Relaxed structures: Pnma Ca2GeO4(010) on Fd-3m Si(100)

1 cell of Ca2GeO4(010) on 4 of Si(100), with [001] along [001]; the film is strained by +3.7% and −4.3% in the plane and +0.4% along its normal. The learned potential PET-MAD placed the film on the substrate, for up to three pairs of terminations. DFT then relaxed up to 6 Å on each side of the interface, with the rest of the substrate held and the rest of the film rigid, and the same atoms of each slab alone.

The interface (24 Ca, 12 Ge, 8 H, 48 O and 68 Si atoms), relaxed in r2SCAN+rVV10:
160
Lattice="3.8403 3.8403 0 -7.6806 7.6806 0 0 0 57.6" pbc="T T F"
H -1.917 5.5 6.764
H 1.923 5.5 6.764
H -5.758 9.34 6.764
H -1.917 9.34 6.764
H -1.926 3.691 7.913
H 1.915 3.691 7.913
H -5.766 7.531 7.913
H -1.926 7.531 7.913
Si -1.92 2.223 8.137
Si 1.92 2.223 8.137
Si -5.761 6.063 8.137
Si -1.92 6.063 8.137
Si -0.001 1.896 9.428
Si -3.842 5.736 9.428
Si -0.001 5.736 9.428
Si -3.842 9.576 9.428
Si 0 3.818 10.785
Si -3.84 7.658 10.785
Si 0 7.658 10.785
Si -3.84 11.498 10.785
Si -1.921 3.842 12.141
Si 1.92 3.842 12.141
Si -5.761 7.683 12.141
Si -1.921 7.683 12.141
Si -1.92 1.92 13.496
Si 1.92 1.92 13.496
Si -5.76 5.76 13.496
Si -1.92 5.76 13.496
Si 0 1.92 14.853
Si -3.84 5.76 14.853
Si 0 5.76 14.853
Si -3.84 9.601 14.853
Si 0 0 16.211
Si -3.84 3.84 16.211
Si 0 3.84 16.211
Si -3.84 7.681 16.211
Si -1.92 3.84 17.569
Si 1.92 3.84 17.569
Si -5.76 7.681 17.569
Si -1.92 7.681 17.569
Si -1.92 1.92 18.927
Si 1.92 1.92 18.927
Si -5.76 5.76 18.927
Si -1.92 5.76 18.927
Si 0 1.92 20.284
Si -3.84 5.76 20.284
Si 0 5.76 20.284
Si -3.84 9.601 20.284
Si 0 0 21.642
Si -3.84 3.84 21.642
Si 0 3.84 21.642
Si -3.84 7.681 21.642
Si -1.92 3.84 23
Si 1.92 3.84 23
Si -5.76 7.681 23
Si -1.92 7.681 23
Si -1.92 1.92 24.358
Si 1.92 1.92 24.358
Si -5.76 5.76 24.358
Si -1.92 5.76 24.358
Si -3.843 5.767 25.648
Si 0.002 1.91 25.679
Si 0.007 5.758 25.764
Si -3.848 9.597 25.776
Si -0.041 0.057 27.101
Si 0.051 3.773 27.079
Si -3.855 3.929 27.052
Si -3.884 7.589 27.08
Si -1.893 3.892 28.374
Si -1.939 7.634 28.44
Si -5.804 7.706 28.473
Si 1.921 3.771 28.553
Si 1.286 5.822 29.623
Si -2.861 9.58 29.557
Si -1.149 5.75 29.703
Si -5.244 9.539 29.909
Ca -3.789 5.359 30.674
O -2.182 2.302 31.225
O -2.232 9.605 31.165
O -3.531 7.111 32.371
O -0.338 0.524 32.487
Ca -5.901 7.768 32.526
O -0.64 7.922 32.453
Ge -2.346 8.383 32.524
Ge -0.963 2.135 32.555
O 0.164 3.424 32.627
Ca -0.222 5.651 32.66
O 1.724 5.888 33.909
O -2.372 9.512 33.861
Ca 2.009 3.484 33.993
Ca -3.819 5.532 34.179
O -1.507 5.337 34.496
O -5.492 8.822 34.493
O 0.534 2.881 35.813
Ca -1.681 3.284 35.84
O 3.592 3.84 35.843
O -0.261 7.724 35.841
Ge 1.047 1.182 35.857
Ge -1.439 6.425 35.89
O -3.138 6.966 35.878
Ca -3.549 9.174 35.899
O -1.433 5.315 37.258
O -5.553 8.889 37.262
Ca 1.944 3.587 37.549
Ca -3.812 5.505 37.553
O -2.076 2.129 37.842
O -2.35 9.536 37.845
Ge -0.998 2.154 39.249
O 3.376 4.292 39.246
O -3.553 7.135 39.25
Ca -5.932 7.702 39.249
Ge -2.386 8.449 39.249
O 0.3 3.339 39.25
Ca -0.25 5.697 39.253
O -0.692 7.905 39.251
O -2.073 2.124 40.658
O -2.353 9.538 40.651
Ca 1.948 3.584 40.947
Ca -3.816 5.509 40.95
O -1.435 5.314 41.246
O -5.55 8.884 41.24
Ge 1.054 1.176 42.647
O 0.52 2.879 42.645
Ca -1.696 3.309 42.646
O 3.598 3.83 42.646
Ge -1.399 6.402 42.649
O -3.093 6.945 42.649
O -0.234 7.719 42.646
Ca -3.534 9.153 42.647
O -1.433 5.315 44.053
O -5.553 8.889 44.057
Ca 1.944 3.587 44.344
Ca -3.812 5.505 44.348
O -2.076 2.129 44.637
O -2.35 9.536 44.64
Ge -0.974 2.108 46.011
O 0.329 3.279 46.035
O 3.418 4.254 45.995
Ca -0.263 5.76 46.044
O -3.561 7.177 46.047
Ca -5.908 7.662 45.993
O -0.666 7.991 46.107
Ge -2.374 8.469 46.072
O 1.757 5.844 47.385
O -2.488 9.562 47.469
Ca 2.021 3.463 47.635
O -1.522 5.429 47.919
Ca -3.879 5.719 47.95
O -5.526 8.644 48.109
Ca -1.717 3.506 49.049
O 0.375 2.754 49.127
O -0.068 7.729 49.244
Ge 0.973 1.112 49.433
Ge -1.165 6.4 49.415
Ca -3.651 9.027 49.457
O 3.457 3.822 49.566
O -2.8 7.007 49.676
O -0.389 5.141 50.418
Ca 1.388 3.749 50.802
O -5.717 9.153 50.833

The strained slab of Pnma Ca2GeO4(010) alone (24 Ca, 12 Ge and 48 O atoms), relaxed in r2SCAN+rVV10:
84
Lattice="3.8403 3.8403 0 -7.6806 7.6806 0 0 0 33.6" pbc="T T F"
Ca -3.649 4.932 6.946
O -2.085 9.356 6.922
O -2.258 3.158 7.334
O -0.401 0.746 8.067
O -3.579 7.009 8.181
Ge -1 2.383 8.342
Ca -6.056 7.585 8.289
Ge -2.448 8.366 8.325
O 0.333 3.478 8.507
O -0.806 7.767 8.625
Ca -0.052 5.669 8.699
O -2.603 9.55 9.643
O -1.97 2.026 9.836
Ca 2.165 3.507 9.798
Ca -3.939 5.584 10.112
O -5.519 8.735 10.285
O -1.562 5.314 10.359
O 0.589 2.892 11.636
Ge 1.062 1.183 11.677
Ca -1.642 3.289 11.71
O 3.61 3.834 11.704
Ge -1.458 6.418 11.738
O -0.287 7.724 11.713
O -3.154 6.972 11.755
Ca -3.58 9.167 11.766
O -1.434 5.31 13.108
O -5.554 8.884 13.113
Ca 1.943 3.582 13.399
Ca -3.813 5.5 13.403
O -2.077 2.124 13.692
O -2.352 9.531 13.695
Ge -1 2.149 15.1
O 0.298 3.334 15.101
O 3.375 4.287 15.097
Ca -0.252 5.692 15.103
O -3.554 7.13 15.1
Ca -5.933 7.697 15.1
O -0.693 7.9 15.102
Ge -2.387 8.444 15.1
O -2.074 2.119 16.508
O -2.354 9.533 16.502
Ca 1.947 3.579 16.797
Ca -3.817 5.504 16.8
O -1.436 5.309 17.096
O -5.551 8.879 17.09
Ge 1.053 1.171 18.498
O 0.519 2.874 18.496
Ca -1.697 3.304 18.496
O 3.597 3.825 18.496
Ge -1.4 6.397 18.499
O -3.094 6.94 18.5
O -0.236 7.714 18.497
Ca -3.535 9.148 18.497
O -1.434 5.31 19.903
O -5.554 8.884 19.908
Ca 1.943 3.582 20.194
Ca -3.813 5.5 20.198
O -2.077 2.124 20.487
O -2.352 9.531 20.491
O 3.417 4.249 21.846
Ca -5.909 7.657 21.844
Ge -0.976 2.103 21.862
O 0.327 3.274 21.885
Ca -0.264 5.755 21.895
O -3.562 7.172 21.897
Ge -2.375 8.463 21.923
O -0.667 7.986 21.958
O 1.755 5.839 23.235
O -2.489 9.557 23.319
Ca 2.02 3.458 23.486
O -1.523 5.424 23.77
Ca -3.88 5.713 23.801
O -5.527 8.639 23.96
Ca -1.718 3.501 24.9
O 0.373 2.748 24.977
O -0.07 7.723 25.094
Ge 0.972 1.107 25.284
Ge -1.166 6.395 25.265
Ca -3.652 9.022 25.308
O 3.456 3.817 25.416
O -2.801 7.002 25.527
O -0.39 5.135 26.269
Ca 1.387 3.744 26.653
O -5.718 9.148 26.684
